Relaxed structures from a DFT study of the intrinsic stacking fault on (111) in a random zinc-blende Zn0.667Mg0.333Se alloy

They can include metastable forms and reference structures, such as a clean host or a free molecule. Learned potentials proposed many of the starting structures, and made any amorphous part.

The alloy (Mg24Se72Zn48), relaxed in r2SCAN:
144
Lattice="12.2213 -7.056 0 0 14.112 0 0 -2.352 19.9657" pbc="T T T"
Mg 10.156 -5.912 0.403
Zn 4.144 -2.392 0.394
Mg 8.164 -2.317 0.394
Mg 2.1 1.21 0.361
Zn 6.136 1.185 0.444
Zn 10.175 1.185 0.44
Zn 4.074 4.71 0.443
Mg 12.206 4.658 0.426
Zn 0.008 4.762 0.376
Zn 6.055 8.192 0.437
Zn 2.041 8.256 0.443
Zn 8.085 4.666 0.479
Se 12.139 -2.31 2.841
Se 4.178 -2.37 2.865
Se 8.17 -2.312 2.948
Se 2.129 1.243 2.917
Se 6.148 1.163 2.916
Se 10.168 1.178 2.918
Se 4.118 4.679 2.901
Se 8.137 4.663 2.938
Se 6.04 8.171 2.901
Se 2.015 8.36 2.904
Se 10.163 -5.99 2.951
Se 12.157 4.667 2.98
Mg 2.066 -1.177 3.723
Zn 6.155 -1.168 3.729
Zn 10.169 -1.139 3.748
Zn 4.161 2.368 3.73
Zn 6.124 5.839 3.719
Mg 2.013 5.93 3.698
Zn 4.089 9.432 3.711
Mg 8.114 -4.729 3.802
Mg 12.206 -4.704 3.763
Zn 8.151 2.335 3.759
Zn 12.168 2.344 3.769
Zn 10.144 5.812 3.785
Se 6.195 -1.203 6.19
Se 10.159 -1.2 6.223
Se 8.158 2.326 6.237
Se 12.135 2.312 6.238
Se 4.154 2.426 6.192
Se 6.189 5.828 6.187
Se 10.168 5.831 6.247
Se 1.943 5.955 6.245
Se 4.137 9.472 6.183
Se 12.126 -4.73 6.32
Se 1.985 -1.101 6.26
Se 8.145 -4.739 6.361
Mg 4.107 7.055 7.044
Zn 12.155 -7.076 7.062
Zn 6.14 -3.502 7.061
Zn 10.142 -3.509 7.115
Mg 4.129 0.024 7.064
Zn 8.168 -0.005 7.051
Zn 12.126 -0.003 7.071
Zn 6.171 3.526 7.066
Zn 10.152 3.505 7.08
Mg 2.021 3.552 7.079
Zn 8.165 7.003 7.06
Mg 2.011 10.606 7.078
Se 6.108 -3.448 9.526
Se 0.001 -0.071 9.514
Se 8.133 0.032 9.53
Se 12.112 -0.011 9.536
Se 8.142 6.942 9.51
Se 10.153 -3.451 9.575
Se 4.153 0.003 9.615
Se 6.117 3.506 9.553
Se 10.176 3.509 9.558
Se 2.026 3.584 9.625
Se 4.081 6.977 9.597
Se 2.057 10.667 9.638
Mg 10.171 -5.902 10.383
Zn 4.119 -2.308 10.428
Zn 8.118 -2.284 10.365
Zn 12.198 -2.324 10.382
Mg 2.04 1.161 10.447
Zn 6.141 1.187 10.408
Zn 10.13 1.184 10.383
Zn 4.094 4.654 10.419
Zn 8.143 4.652 10.397
Zn 12.188 4.697 10.393
Mg 2.001 8.223 10.39
Mg 6.14 8.246 10.397
Se 8.112 -2.292 12.837
Se 0.059 4.655 12.841
Se 10.195 -5.956 12.943
Se 4.163 -2.306 12.893
Se 6.091 1.179 12.884
Se 10.099 1.225 12.858
Se 4.076 4.604 12.885
Se 8.11 4.721 12.882
Se 12.142 4.739 12.862
Se 2.045 8.242 12.918
Se 2.025 1.125 13.001
Se 6.218 8.305 12.95
Mg 10.175 -3.532 13.742
Zn 8.105 0.017 13.673
Mg 12.193 -0.009 13.74
Zn 2.034 3.476 13.727
Zn 6.118 3.499 13.687
Zn 10.139 3.562 13.683
Mg 4.131 7.042 13.724
Mg 2.041 10.64 13.738
Zn 12.206 -7.084 13.777
Zn 6.156 -3.473 13.758
Zn 4.088 0 13.753
Zn 8.17 7.049 13.763
Se 8.149 -0.08 16.133
Se 6.098 3.511 16.142
Se 10.266 3.559 16.149
Se 12.206 -7.065 16.24
Se 6.132 -3.508 16.235
Se 3.978 -0.064 16.222
Se 1.949 3.489 16.198
Se 8.165 7.154 16.227
Se 10.193 -3.502 16.313
Se 0.108 7.011 16.303
Se 4.108 7.135 16.278
Se 2.065 10.583 16.309
Zn 10.212 -5.851 17.048
Mg 6.086 1.123 17.043
Zn 1.996 1.177 17.033
Mg 10.199 1.151 17.036
Mg 8.157 4.72 17.026
Zn 0.035 11.77 17.033
Zn 4.103 -2.378 17.076
Zn 8.149 -2.353 17.063
Zn 0.002 4.693 17.12
Mg 4.036 4.705 17.064
Zn 2.088 8.25 17.105
Zn 6.131 8.274 17.063
Se 10.258 -5.852 19.502
Se 4.19 -2.409 19.538
Se 8.153 -2.258 19.525
Se 2.043 1.284 19.504
Se 6.109 8.157 19.528
Se 0.02 11.744 19.483
Se 10.081 1.149 19.595
Se 6.074 1.162 19.619
Se 8.043 4.63 19.592
Se 4.035 4.687 19.632
Se 0.002 4.756 19.587
Se 2.119 8.209 19.562

The alloy (Mg24Se72Zn48), relaxed in r2SCAN:
144
Lattice="12.2213 -7.056 0 0 14.112 0 2.0369 1.176 19.9643" pbc="T T T"
Mg 8.164 -2.319 0.394
Zn 12.229 -2.294 0.37
Mg 2.107 1.204 0.367
Zn 10.174 1.18 0.439
Zn 4.076 4.713 0.441
Mg 12.206 4.665 0.425
Zn 6.054 8.194 0.438
Mg 10.161 8.197 0.404
Zn 2.039 8.255 0.445
Zn 4.145 11.724 0.394
Zn 6.136 1.181 0.45
Zn 8.086 4.67 0.473
Se 12.137 -2.314 2.836
Se 8.169 -2.314 2.95
Se 2.132 1.237 2.921
Se 6.147 1.159 2.921
Se 10.166 1.175 2.916
Se 4.12 4.679 2.9
Se 8.138 4.663 2.934
Se 6.039 8.173 2.902
Se 2.016 8.361 2.906
Se 4.176 11.744 2.866
Se 12.157 4.668 2.981
Se 10.165 8.121 2.953
Zn 6.154 -1.172 3.736
Zn 10.17 -1.142 3.745
Zn 4.161 2.368 3.73
Zn 6.128 5.84 3.716
Mg 2.011 5.927 3.688
Zn 4.09 9.435 3.714
Mg 2.065 12.932 3.736
Mg 12.209 -4.706 3.764
Zn 8.151 2.336 3.756
Zn 12.165 2.342 3.764
Zn 10.144 5.812 3.786
Mg 8.114 9.381 3.803
Se 6.195 -1.209 6.199
Se 10.165 -1.201 6.218
Se 8.156 2.329 6.234
Se 12.132 2.309 6.233
Se 4.152 2.43 6.192
Se 6.197 5.834 6.183
Se 10.169 5.833 6.25
Se 1.942 5.955 6.233
Se 4.143 9.482 6.187
Se 12.136 -4.733 6.322
Se 1.986 13.012 6.274
Se 8.15 9.373 6.363
Zn 8.172 -0.006 7.038
Mg 4.107 7.057 7.019
Zn 10.151 -3.51 7.105
Mg 4.133 0.03 7.071
Zn 12.131 -0.006 7.072
Zn 6.169 3.532 7.059
Zn 10.152 3.506 7.077
Mg 2.024 3.561 7.087
Zn 8.17 7.006 7.072
Zn 12.153 7.035 7.074
Mg 2.004 10.599 7.076
Zn 6.151 10.606 7.083
Se 8.143 0.028 9.513
Se 12.121 -0.019 9.538
Se 6.109 3.517 9.544
Se 8.146 6.947 9.525
Se 12.21 6.986 9.529
Se 10.166 -3.454 9.561
Se 4.162 0.017 9.624
Se 10.174 3.509 9.554
Se 2.029 3.603 9.635
Se 4.073 6.974 9.564
Se 2.037 10.649 9.635
Se 6.128 10.657 9.555
Zn 8.159 -2.276 10.372
Zn 12.191 -2.328 10.402
Mg 2.032 1.176 10.431
Zn 6.172 1.203 10.397
Zn 10.137 1.18 10.363
Zn 8.138 4.646 10.388
Zn 4.097 4.677 10.431
Zn 12.179 4.695 10.405
Mg 2.012 8.205 10.404
Mg 6.116 8.216 10.407
Mg 10.168 8.228 10.409
Zn 4.101 11.797 10.383
Se 8.243 -2.273 12.846
Se 10.15 1.227 12.832
Se 4.095 11.777 12.831
Se 12.225 -2.422 12.872
Se 6.204 1.229 12.865
Se 4.076 4.658 12.906
Se 8.115 4.703 12.871
Se 12.127 4.756 12.881
Se 2.096 8.166 12.941
Se 1.96 1.202 12.975
Se 6.105 8.144 12.965
Se 10.139 8.253 12.982
Zn 10.195 -3.501 13.735
Mg 4.105 0.042 13.738
Zn 8.187 0.043 13.72
Zn 2.028 3.531 13.742
Zn 6.113 3.529 13.731
Zn 10.128 3.537 13.67
Zn 8.141 7.013 13.73
Mg 2.027 10.59 13.724
Mg 6.169 10.597 13.712
Mg 12.195 -0.022 13.756
Zn 4.077 6.975 13.76
Zn 12.167 7.079 13.753
Se 10.18 3.443 16.131
Se 10.195 -3.409 16.205
Se 8.164 0.016 16.206
Se 2.019 3.536 16.216
Se 6.002 3.46 16.202
Se 3.99 6.999 16.221
Se 8.131 7.021 16.178
Se 12.297 7.08 16.205
Se 4.105 -0.007 16.307
Se 12.223 0.024 16.321
Se 2.155 10.545 16.294
Se 6.145 10.674 16.267
Zn 12.246 -2.322 17.049
Zn 2.078 1.199 17.019
Zn 4.029 4.691 17.049
Mg 12.236 4.661 17.044
Mg 10.184 8.267 17.023
Zn 8.164 -2.301 17.062
Zn 6.141 1.147 17.062
Zn 10.175 1.17 17.056
Mg 8.112 4.631 17.051
Zn 2.039 8.223 17.108
Mg 6.07 8.241 17.058
Zn 4.127 11.78 17.116
Se 12.294 -2.327 19.5
Se 6.231 1.119 19.527
Se 2.064 1.167 19.475
Se 10.187 1.267 19.52
Se 4.082 4.806 19.514
Se 8.145 11.687 19.525
Se 8.111 4.685 19.624
Se 12.12 4.673 19.6
Se 6.071 8.219 19.629
Se 10.079 8.166 19.591
Se 2.039 8.284 19.579
Se 4.156 11.738 19.567

The alloy (Mg24Se72Zn48), relaxed in r2SCAN:
144
Lattice="12.2213 -7.056 0 0 14.112 0 -2.0369 1.176 19.9661" pbc="T T T"
Zn 4.143 -2.387 0.39
Mg 8.161 -2.319 0.39
Mg 2.106 1.21 0.365
Zn 6.138 1.181 0.448
Zn 10.174 1.185 0.443
Zn 4.075 4.715 0.436
Zn 0.005 4.767 0.373
Zn 6.051 8.19 0.432
Mg 10.157 8.205 0.407
Zn 2.038 8.254 0.444
Mg -0.016 11.725 0.425
Zn 8.088 4.671 0.476
Se -0.083 4.746 2.838
Se 4.178 -2.369 2.863
Se 8.171 -2.315 2.944
Se 2.132 1.237 2.92
Se 6.148 1.159 2.92
Se 10.168 1.179 2.919
Se 4.121 4.678 2.895
Se 8.139 4.662 2.938
Se 6.04 8.17 2.896
Se 2.015 8.359 2.904
Se 10.166 8.121 2.955
Se -0.065 11.724 2.98
Mg 2.066 -1.182 3.731
Zn 6.158 -1.173 3.73
Zn 10.168 -1.139 3.744
Zn 4.161 2.369 3.729
Zn 6.126 5.839 3.716
Mg 2.016 5.926 3.688
Zn 4.09 9.432 3.706
Zn 8.151 2.335 3.761
Mg -0.011 2.352 3.762
Zn 10.144 5.813 3.791
Zn -0.053 9.401 3.768
Mg 8.113 9.381 3.801
Se 6.199 -1.209 6.192
Se 10.161 -1.196 6.217
Se 8.152 2.324 6.24
Se 4.147 2.428 6.192
Se 6.189 5.832 6.184
Se 1.951 5.951 6.233
Se -0.087 9.369 6.237
Se 4.144 9.474 6.177
Se 1.98 -1.11 6.268
Se -0.087 2.327 6.319
Se 10.166 5.834 6.255
Se 8.151 9.376 6.36
Mg 4.129 0.021 7.049
Mg 4.107 7.059 7.037
Zn 6.145 -3.507 7.07
Zn 10.151 -3.504 7.102
Zn 8.169 -0.01 7.058
Zn 6.164 3.53 7.061
Zn 10.147 3.503 7.079
Mg 2.02 3.559 7.095
Zn -0.084 7.048 7.056
Zn 8.162 7.008 7.064
Mg 2.016 10.592 7.083
Zn -0.067 14.096 7.07
Se 6.118 -3.461 9.537
Se 8.137 0.017 9.539
Se 6.102 3.515 9.545
Se -0.084 7.03 9.518
Se 8.133 6.953 9.516
Se 0.002 14.048 9.525
Se 10.169 -3.444 9.558
Se 4.158 -0.004 9.596
Se 10.168 3.501 9.556
Se 2.02 3.6 9.646
Se 4.074 6.983 9.587
Se 2.075 10.635 9.644
Zn 10.163 1.157 10.35
Zn 4.129 -2.308 10.422
Zn 8.138 -2.31 10.373
Mg 2.06 1.17 10.438
Zn 6.138 1.194 10.388
Zn -0.034 4.739 10.419
Zn 4.088 4.678 10.432
Zn 8.128 4.656 10.385
Mg 2.001 8.195 10.437
Mg 6.119 8.235 10.428
Mg 10.162 8.231 10.375
Zn -0.018 11.737 10.351
Se 8.153 -2.422 12.849
Se 10.247 1.118 12.813
Se 0 11.783 12.806
Se 4.179 -2.283 12.886
Se 6.089 1.231 12.853
Se -0.015 4.668 12.898
Se 4.052 4.7 12.907
Se 8.064 4.752 12.863
Se 10.112 8.268 12.934
Se 2.111 1.213 12.985
Se 2.021 8.132 12.987
Se 6.075 8.254 12.996
Zn 10.17 -3.523 13.735
Mg 8.151 -0.017 13.722
Zn 6.074 3.54 13.686
Mg 10.174 3.516 13.699
Zn -0.029 6.986 13.738
Zn 4.072 7.015 13.744
Zn 8.112 7.08 13.736
Mg 2.075 10.598 13.697
Zn 6.137 -3.503 13.75
Mg -0.005 0.027 13.773
Zn 4.131 0.036 13.753
Zn 2.026 3.545 13.75
Se 6.112 3.448 16.144
Se 10.164 -3.522 16.21
Se 6.129 -3.408 16.216
Se 4.1 0.018 16.232
Se 1.923 3.476 16.221
Se -0.101 7.006 16.201
Se 4.057 7.031 16.19
Se 8.23 7.078 16.192
Se 0.022 -0.01 16.332
Se 8.158 0.027 16.296
Se 10.303 3.481 16.273
Se 2.068 10.681 16.257
Zn 10.219 -5.854 17.029
Zn 8.179 -2.314 17.046
Zn -0.055 4.702 17.047
Mg 8.173 4.663 17.043
Mg 1.984 8.246 17.046
Mg 6.119 8.265 17.024
Zn 4.091 -2.304 17.065
Zn 2.066 1.154 17.062
Zn 6.116 1.171 17.06
Zn 10.181 1.169 17.112
Mg 4.042 4.639 17.058
Zn 0.049 11.771 17.118
Se 10.207 -5.882 19.483
Se 8.22 -2.321 19.497
Se 2.156 1.122 19.53
Se 6.119 1.269 19.523
Se 0.003 4.812 19.513
Se 4.068 11.684 19.527
Se 10.184 1.232 19.58
Se 4.039 4.687 19.629
Se 8.049 4.676 19.599
Se 1.993 8.219 19.62
Se 6.008 8.165 19.593
Se 0.078 11.736 19.569

The alloy (Mg24Se72Zn48), relaxed in r2SCAN:
144
Lattice="12.2213 -7.056 0 0 14.112 0 2.0369 1.176 19.9642" pbc="T T T"
Mg 8.147 -2.329 0.375
Zn 12.23 -2.285 0.39
Mg 2.118 1.221 0.357
Zn 6.125 1.182 0.447
Mg 12.215 4.67 0.405
Zn 6.055 8.185 0.448
Mg 10.161 8.205 0.383
Zn 2.037 8.256 0.425
Zn 4.138 11.728 0.401
Zn 10.167 1.178 0.453
Zn 4.082 4.716 0.45
Zn 8.082 4.669 0.484
Se 12.138 -2.309 2.849
Se 8.166 -2.318 2.936
Se 2.134 1.244 2.916
Se 6.142 1.162 2.917
Se 10.164 1.175 2.926
Se 4.123 4.681 2.907
Se 8.137 4.664 2.943
Se 10.167 8.123 2.937
Se 6.043 8.17 2.908
Se 2.013 8.363 2.888
Se 4.173 11.746 2.866
Se 12.16 4.669 2.966
Zn 6.156 -1.171 3.725
Zn 10.16 -1.144 3.747
Zn 4.159 2.37 3.737
Zn 6.128 5.84 3.73
Mg 2.014 5.935 3.688
Zn 4.086 9.432 3.702
Mg 2.061 12.937 3.729
Mg 12.208 -4.707 3.762
Zn 8.146 2.335 3.76
Zn 12.168 2.348 3.757
Zn 10.15 5.816 3.777
Mg 8.121 9.381 3.803
Se 6.189 -1.21 6.186
Se 10.154 -1.201 6.221
Se 8.151 2.324 6.237
Se 12.134 2.31 6.226
Se 4.149 2.429 6.198
Se 6.197 5.83 6.197
Se 10.174 5.836 6.241
Se 1.942 5.959 6.232
Se 4.136 9.473 6.173
Se 12.13 -4.729 6.323
Se 1.982 13.009 6.267
Se 8.153 9.372 6.363
Zn 8.158 -0.011 7.047
Mg 4.107 7.056 7.028
Zn 10.148 -3.506 7.12
Mg 4.129 0.024 7.064
Zn 12.125 -0.005 7.061
Zn 6.168 3.526 7.072
Zn 10.151 3.507 7.063
Mg 2.019 3.564 7.082
Zn 8.176 7.004 7.069
Zn 12.156 7.039 7.075
Mg 2.007 10.598 7.074
Zn 6.141 10.601 7.057
Se 8.117 0.017 9.524
Se 12.114 -0.016 9.525
Se 10.177 3.506 9.537
Se 8.168 6.942 9.522
Se 12.228 6.991 9.53
Se 6.107 10.647 9.521
Se 10.164 -3.44 9.581
Se 4.151 0.003 9.616
Se 6.113 3.506 9.56
Se 2.03 3.615 9.63
Se 4.086 6.979 9.576
Se 2.052 10.639 9.635
Zn 10.124 1.176 10.334
Zn 8.115 -2.3 10.362
Zn 12.201 -2.313 10.41
Mg 2.049 1.194 10.431
Zn 6.139 1.188 10.416
Zn 8.147 4.64 10.384
Zn 4.102 4.676 10.428
Zn 12.192 4.686 10.372
Mg 2.005 8.193 10.394
Mg 6.145 8.223 10.389
Mg 10.184 8.236 10.401
Zn 4.109 11.793 10.395
Se 8.074 -2.385 12.832
Se 10.081 1.186 12.793
Se 12.157 4.75 12.837
Se 12.269 -2.362 12.881
Se 6.1 1.184 12.889
Se 4.107 4.693 12.898
Se 8.142 4.684 12.862
Se 2.032 8.14 12.931
Se 6.202 8.172 12.943
Se 4.132 11.787 12.85
Se 2.061 1.279 12.977
Se 10.212 8.268 12.972
Zn 6.119 -1.159 13.704
Mg 10.151 -1.189 13.734
Zn 8.117 2.347 13.686
Mg 12.165 2.333 13.705
Zn 2.07 5.823 13.739
Zn 6.131 5.835 13.708
Zn 10.144 5.896 13.676
Zn 8.163 9.426 13.721
Mg 2.046 12.968 13.741
Zn 12.249 -4.66 13.762
Zn 4.115 2.384 13.762
Mg 4.101 9.389 13.751
Se 10.171 5.865 16.131
Se 12.321 -4.642 16.225
Se 6.12 -1.18 16.191
Se 8.164 2.24 16.157
Se 4.142 2.37 16.241
Se 6.049 5.847 16.166
Se 2.056 5.89 16.218
Se 8.125 9.502 16.173
Se 10.191 -1.197 16.309
Se 12.199 2.249 16.262
Se 3.962 9.473 16.297
Se 2.11 12.98 16.299
Zn 6.15 1.135 17.035
Zn 2.111 1.221 17.026
Mg 8.123 4.642 17.043
Zn 4.059 4.716 17.047
Mg 10.191 8.26 17.015
Zn 8.128 -2.328 17.063
Zn 12.271 -2.32 17.051
Zn 10.169 1.143 17.081
Mg 12.224 4.673 17.07
Zn 2.008 8.209 17.103
Mg 6.067 8.252 17.059
Zn 4.118 11.796 17.089
Se 12.302 -2.31 19.504
Se 6.228 1.113 19.508
Se 2.078 1.181 19.482
Se 10.18 1.267 19.54
Se 4.083 4.828 19.516
Se 4.164 11.742 19.546
Se 8.119 11.67 19.527
Se 8.109 4.688 19.621
Se 12.118 4.673 19.622
Se 6.075 8.217 19.63
Se 10.077 8.158 19.586
Se 2.025 8.286 19.577

The alloy (Mg24Se72Zn48), relaxed in r2SCAN:
144
Lattice="12.2213 -7.056 0 0 14.112 0 -2.0369 1.176 19.9649" pbc="T T T"
Zn 4.132 -2.383 0.395
Mg 8.156 -2.313 0.392
Mg 2.104 1.216 0.362
Zn 6.139 1.181 0.436
Zn 10.161 1.183 0.446
Zn -0.003 4.776 0.376
Zn 6.056 8.186 0.448
Mg 10.168 8.205 0.381
Zn 2.029 8.258 0.432
Mg -0.02 11.721 0.412
Zn 4.082 4.718 0.461
Zn 8.093 4.661 0.478
Se -0.087 4.752 2.84
Se 4.169 -2.369 2.864
Se 8.168 -2.313 2.947
Se 2.129 1.242 2.92
Se 6.147 1.159 2.909
Se 10.16 1.179 2.919
Se 4.123 4.68 2.915
Se 8.139 4.66 2.939
Se 10.169 8.125 2.936
Se 6.041 8.168 2.911
Se 2.01 8.363 2.893
Se -0.067 11.725 2.969
Mg 2.059 -1.178 3.729
Zn 6.151 -1.172 3.724
Zn 10.163 -1.139 3.75
Zn 4.162 2.365 3.731
Zn 6.131 5.838 3.731
Mg 2.012 5.934 3.688
Zn 4.085 9.43 3.705
Zn 8.145 2.334 3.762
Mg -0.015 2.356 3.761
Zn 10.146 5.819 3.776
Zn -0.057 9.402 3.759
Mg 8.12 9.38 3.8
Se 6.19 -1.21 6.185
Se 10.158 -1.201 6.223
Se 8.152 2.321 6.238
Se 4.155 2.427 6.194
Se 6.197 5.829 6.2
Se 10.172 5.836 6.238
Se 1.945 5.959 6.233
Se -0.087 9.365 6.226
Se 4.137 9.472 6.176
Se 1.982 -1.106 6.267
Se -0.091 2.331 6.321
Se 8.152 9.371 6.362
Zn 8.16 -0.015 7.047
Mg 4.107 7.056 7.037
Zn 6.142 -3.51 7.058
Zn 10.145 -3.507 7.119
Mg 4.128 0.024 7.062
Zn 6.171 3.526 7.076
Zn 10.151 3.506 7.059
Mg 2.024 3.562 7.077
Zn 8.176 7.003 7.071
Zn -0.092 7.05 7.065
Mg 2.008 10.596 7.078
Zn -0.066 14.097 7.065
Se 6.103 -3.462 9.523
Se 8.12 0.01 9.524
Se 10.177 3.504 9.531
Se 8.167 6.939 9.524
Se -0.104 7.037 9.529
Se 0 14.049 9.518
Se 10.156 -3.445 9.58
Se 4.149 0.008 9.612
Se 6.12 3.507 9.566
Se 2.034 3.614 9.624
Se 4.081 6.985 9.589
Se 2.05 10.639 9.64
Zn 10.125 1.175 10.329
Zn 4.106 -2.312 10.395
Zn 8.111 -2.305 10.374
Mg 2.04 1.192 10.42
Zn 6.144 1.184 10.41
Zn 8.158 4.641 10.395
Zn -0.024 4.731 10.397
Zn 4.106 4.676 10.427
Mg 1.998 8.197 10.416
Mg 6.149 8.227 10.389
Mg 10.182 8.231 10.406
Zn -0.035 11.746 10.362
Se 8.071 -2.394 12.849
Se 4.129 -2.313 12.849
Se 10.082 1.192 12.786
Se -0.069 11.816 12.822
Se 6.109 1.175 12.881
Se 0.038 4.672 12.865
Se 4.114 4.685 12.897
Se 8.169 4.688 12.878
Se 6.222 8.18 12.942
Se 10.218 -5.853 12.977
Se 2.04 1.269 12.964
Se 2.018 8.146 12.96
Zn 6.116 -1.16 13.723
Mg 10.156 -1.185 13.711
Mg 2.032 -1.15 13.741
Zn 8.118 2.346 13.688
Zn 4.106 2.353 13.722
Zn 2.053 5.801 13.711
Zn 6.148 5.839 13.688
Zn 10.172 5.905 13.724
Mg -0.078 9.421 13.717
Mg 4.116 9.396 13.728
Zn 8.189 -4.694 13.751
Zn 0.018 2.385 13.785
Se 6.109 5.866 16.14
Se 8.248 -4.636 16.214
Se 6.12 -1.199 16.216
Se 4.097 2.241 16.185
Se 8.137 2.251 16.161
Se 1.974 5.838 16.172
Se 10.26 5.933 16.197
Se 10.2 -1.145 16.279
Se 0.059 2.38 16.26
Se -0.123 9.477 16.275
Se 4.051 9.492 16.265
Se 2.046 12.925 16.302
Zn 10.25 -5.846 17.004
Zn 8.179 -2.312 17.04
Zn 6.123 1.135 17.028
Mg 8.171 4.666 17.018
Mg 6.136 8.254 17.04
Zn 4.084 -2.32 17.093
Zn 2.072 1.15 17.062
Zn 10.143 1.18 17.105
Mg 4.058 4.648 17.051
Zn -0.016 4.721 17.073
Mg 1.971 8.245 17.069
Zn 0.011 11.794 17.093
Se 10.221 -5.891 19.464
Se 8.214 -2.311 19.495
Se 2.152 1.124 19.53
Se 6.118 1.264 19.501
Se 0.008 4.828 19.536
Se 0.073 11.742 19.549
Se 10.165 1.241 19.575
Se 4.037 4.691 19.627
Se 8.049 4.668 19.582
Se 1.993 8.219 19.641
Se 6.01 8.155 19.605
Se 4.061 11.681 19.553

The alloy (Mg24Se72Zn48), relaxed in r2SCAN:
144
Lattice="12.2213 -7.056 0 0 14.112 0 0 -2.352 19.9664" pbc="T T T"
Mg 10.151 -5.899 0.39
Zn 4.14 -2.402 0.389
Mg 8.157 -2.329 0.377
Mg 2.111 1.227 0.36
Zn 10.166 1.177 0.442
Zn 4.085 4.721 0.447
Mg 12.212 4.655 0.41
Zn 0 4.777 0.374
Zn 6.056 8.181 0.448
Zn 2.036 8.251 0.435
Zn 6.141 1.186 0.456
Zn 8.083 4.664 0.484
Se 12.131 -2.308 2.836
Se 10.162 -5.987 2.942
Se 4.172 -2.375 2.859
Se 8.166 -2.318 2.936
Se 2.133 1.245 2.92
Se 6.149 1.162 2.923
Se 10.163 1.174 2.919
Se 4.125 4.681 2.905
Se 8.138 4.661 2.943
Se 6.041 8.165 2.909
Se 2.012 8.357 2.894
Se 12.16 4.665 2.969
Mg 2.064 -1.177 3.724
Zn 6.153 -1.175 3.721
Zn 10.16 -1.143 3.747
Zn 4.162 2.369 3.735
Zn 6.129 5.836 3.732
Mg 2.011 5.927 3.684
Zn 4.085 9.427 3.704
Mg 8.115 -4.73 3.802
Mg 12.206 -4.703 3.759
Zn 8.151 2.334 3.766
Zn 12.165 2.343 3.759
Zn 10.15 5.815 3.774
Se 6.191 -1.208 6.184
Se 10.155 -1.2 6.221
Se 8.153 2.323 6.244
Se 12.132 2.31 6.227
Se 4.155 2.429 6.197
Se 6.196 5.829 6.198
Se 10.173 5.834 6.238
Se 1.942 5.958 6.229
Se 4.133 9.473 6.174
Se 12.131 -4.726 6.319
Se 1.982 -1.102 6.263
Se 8.149 -4.737 6.362
Mg 4.105 7.055 7.028
Zn 12.154 -7.071 7.066
Zn 6.138 -3.507 7.054
Zn 10.147 -3.507 7.115
Mg 4.129 0.024 7.062
Zn 8.161 -0.013 7.054
Zn 12.126 -0.005 7.062
Zn 6.171 3.527 7.08
Zn 10.151 3.507 7.068
Mg 2.024 3.562 7.078
Zn 8.177 7.005 7.063
Mg 2.005 10.6 7.073
Se 12.216 -7.121 9.52
Se 6.097 -3.46 9.517
Se 8.123 0.011 9.534
Se 12.117 -0.018 9.527
Se 10.176 3.504 9.542
Se 8.166 6.944 9.514
Se 10.163 -3.445 9.575
Se 4.149 0.002 9.613
Se 6.118 3.507 9.57
Se 2.041 3.611 9.625
Se 4.083 6.982 9.577
Se 2.042 10.64 9.634
Zn 10.13 1.174 10.345
Mg 10.177 -5.878 10.408
Zn 4.096 -2.32 10.397
Zn 8.112 -2.313 10.362
Zn 12.206 -2.323 10.391
Mg 2.039 1.186 10.418
Zn 6.14 1.182 10.412
Zn 4.106 4.682 10.435
Zn 8.153 4.65 10.39
Zn 12.185 4.692 10.374
Mg 2.003 8.197 10.402
Mg 6.146 8.229 10.376
Se 8.068 -2.413 12.833
Se 10.093 1.196 12.809
Se 12.154 4.765 12.837
Se 4.111 -2.328 12.853
Se 6.097 1.176 12.884
Se 0.052 4.68 12.857
Se 4.109 4.706 12.908
Se 8.157 4.714 12.87
Se 2.035 8.153 12.94
Se 6.213 8.189 12.926
Se 10.201 -5.844 12.98
Se 2.031 1.266 12.961
Zn 6.114 -1.182 13.687
Mg 10.152 -1.209 13.689
Zn 4.086 2.372 13.715
Zn 8.109 2.373 13.654
Mg 12.179 2.364 13.724
Zn 2.048 5.829 13.73
Zn 6.141 5.868 13.704
Zn 10.168 5.913 13.723
Zn 8.163 -4.704 13.774
Mg 2.034 -1.143 13.77
Zn 0.008 2.392 13.766
Mg 4.121 9.385 13.757
Se 8.145 2.347 16.112
Se 8.159 -4.718 16.249
Se 6.125 -1.288 16.163
Se 10.173 -1.275 16.246
Se 4.022 2.33 16.175
Se 0.019 2.385 16.234
Se 1.933 5.929 16.2
Se 10.283 5.929 16.197
Se 6.097 5.954 16.162
Se 2.098 -1.162 16.34
Se 4.087 9.405 16.313
Se 0.069 9.463 16.287
Zn 10.227 -5.85 17.016
Mg 6.1 1.123 17.037
Mg 8.162 4.729 17.023
Zn 4.124 -2.38 17.1
Zn 8.142 -2.386 17.059
Zn 12.208 -2.355 17.092
Mg 10.189 1.15 17.059
Zn 2.025 1.208 17.06
Mg 4.027 4.733 17.051
Zn 2.06 8.239 17.076
Zn 6.121 8.239 17.063
Zn 0.052 11.799 17.067
Se 10.261 -5.84 19.477
Se 8.147 -2.267 19.525
Se 2.046 1.309 19.528
Se 6.101 8.134 19.529
Se 2.118 8.197 19.538
Se 0.027 11.757 19.514
Se 4.198 -2.411 19.558
Se 12.214 -2.29 19.567
Se 10.078 1.143 19.613
Se 6.074 1.159 19.618
Se 8.041 4.626 19.59
Se 4.036 4.694 19.624
